Relaxed structures: Sn(100) on V2C(111) (ζ-Fe2N structure)

The metal film is strained to fit the substrate, and the learned potential PET-MAD placed it. DFT then relaxed the substrate's upper half and the film's two nearest planes, with the rest of the film rigid.

The strained film alone (40 Sn atoms), relaxed in r2SCAN+rVV10:
40
Lattice="6.7244 0 0 0.6934 13.2645 0 0 0 29.8647" pbc="T T F"
Sn 3.301 1.134 14.652
Sn 6.285 6.378 15.336
Sn 4.833 3.711 15.431
Sn 1.06 9.095 15.428
Sn 2.493 11.789 15.357
Sn 5.227 10.622 15.544
Sn 5.984 0.029 15.556
Sn 0.895 2.628 15.616
Sn 2.335 5.326 15.594
Sn 3.8 7.97 15.556
Sn 2.968 0.606 17.679
Sn 5.912 5.873 18.236
Sn 0.082 1.331 18.319
Sn 4.436 3.187 18.324
Sn 1.529 4.005 18.349
Sn 3.002 6.655 18.315
Sn 0.671 8.537 18.296
Sn 4.477 9.31 18.303
Sn 2.154 11.234 18.289
Sn 5.932 11.972 18.319
Sn 6.335 0.548 21.266
Sn 3.343 1.212 21.266
Sn 1.094 3.201 21.266
Sn 4.827 3.864 21.266
Sn 2.577 5.854 21.266
Sn 6.31 6.517 21.266
Sn 4.061 8.507 21.266
Sn 1.07 9.17 21.266
Sn 5.544 11.16 21.266
Sn 2.553 11.823 21.266
Sn 2.972 0.548 24.2
Sn 6.705 1.212 24.2
Sn 4.456 3.201 24.2
Sn 1.465 3.864 24.2
Sn 5.94 5.854 24.2
Sn 2.948 6.517 24.2
Sn 0.699 8.507 24.2
Sn 4.432 9.17 24.2
Sn 2.182 11.16 24.2
Sn 5.915 11.823 24.2

The substrate's slab alone (24 C and 48 V atoms), relaxed in r2SCAN+rVV10:
72
Lattice="6.7244 0 0 0.6934 13.2645 0 0 0 29.8647" pbc="T T F"
V 2.548 0.775 5.5
V 6.256 7.407 5.5
V 5.268 0.414 6.039
V 2.252 7.047 6.039
C 3.93 1.931 6.113
C 2.402 5.074 6.149
C 0.915 8.563 6.113
C 6.111 11.706 6.149
V 4.353 5.203 6.28
V 1.338 11.836 6.28
V 0.477 4.966 6.545
V 4.186 11.598 6.545
C 0.525 3.021 6.844
V 2.511 3.2 6.836
C 4.234 9.653 6.844
V 6.22 9.832 6.836
C 5.784 6.359 6.992
C 2.768 12.991 6.992
V 5.3 2.971 7.198
V 2.284 9.604 7.198
V 0.631 1.109 7.429
V 4.34 7.741 7.429
V 3.469 0.838 7.928
V 0.453 7.47 7.928
V 2.506 5.711 8.219
V 6.215 12.343 8.219
V 5.359 5.434 8.692
V 2.343 12.066 8.692
V 0.711 3.531 8.929
V 4.42 10.163 8.929
C 0.234 0.142 9.151
C 5.45 3.458 9.151
C 3.943 6.774 9.151
C 2.435 10.09 9.151
V 3.465 3.301 9.323
V 7.174 9.933 9.323
V 5.577 1.538 9.69
V 2.562 8.17 9.69
C 3.603 1.375 9.874
C 2.1 4.676 9.863
C 0.588 8.007 9.874
C 5.809 11.309 9.863
V 1.615 1.29 10.08
V 5.324 7.922 10.08
V 0.682 6.026 10.328
V 4.391 12.658 10.328
V 3.525 5.752 10.801
V 7.233 12.384 10.801
V 5.581 3.99 11.092
V 2.566 10.623 11.092
V 1.695 3.717 11.589
V 5.404 10.349 11.589
V 3.751 1.855 11.822
V 0.736 8.487 11.822
C 6.977 5.101 12.026
C 3.962 11.734 12.026
V 6.539 1.627 12.181
C 1.8 1.806 12.172
V 3.524 8.259 12.181
C 5.508 8.438 12.172
V 5.558 6.494 12.466
V 2.542 13.126 12.466
V 1.682 6.257 12.743
V 5.391 12.889 12.743
C 5.122 2.895 12.907
C 3.633 6.386 12.87
C 2.107 9.527 12.907
C 7.342 13.019 12.87
V 3.783 4.413 12.973
V 0.768 11.046 12.973
V 6.51 4.047 13.516
V 3.495 10.679 13.516

The strained film alone (40 Sn atoms), relaxed in r2SCAN+rVV10:
40
Lattice="6.7244 0 0 0.6934 13.2645 0 0 0 29.8647" pbc="T T F"
Sn 6.387 0.603 15.356
Sn 3.661 1.723 15.358
Sn 1.146 3.255 15.356
Sn 5.144 4.376 15.359
Sn 2.63 5.908 15.356
Sn 6.628 7.029 15.358
Sn 4.114 8.561 15.356
Sn 1.387 9.682 15.359
Sn 5.597 11.214 15.356
Sn 2.87 12.335 15.358
Sn 3.139 0.811 18.173
Sn 0.195 1.527 18.17
Sn 4.622 3.464 18.173
Sn 1.679 4.179 18.17
Sn 6.106 6.117 18.173
Sn 3.162 6.832 18.17
Sn 0.865 8.77 18.173
Sn 4.646 9.485 18.17
Sn 2.348 11.422 18.173
Sn 6.129 12.138 18.17
Sn 6.521 0.832 21.147
Sn 3.53 1.496 21.147
Sn 1.28 3.485 21.147
Sn 5.013 4.149 21.147
Sn 2.764 6.138 21.147
Sn 6.497 6.801 21.147
Sn 4.247 8.791 21.147
Sn 1.256 9.454 21.147
Sn 5.731 11.444 21.147
Sn 2.739 12.107 21.147
Sn 3.159 0.832 24.08
Sn 0.167 1.496 24.08
Sn 4.642 3.485 24.08
Sn 1.651 4.149 24.08
Sn 6.126 6.138 24.08
Sn 3.135 6.801 24.08
Sn 0.885 8.791 24.08
Sn 4.618 9.454 24.08
Sn 2.369 11.444 24.08
Sn 6.102 12.107 24.08
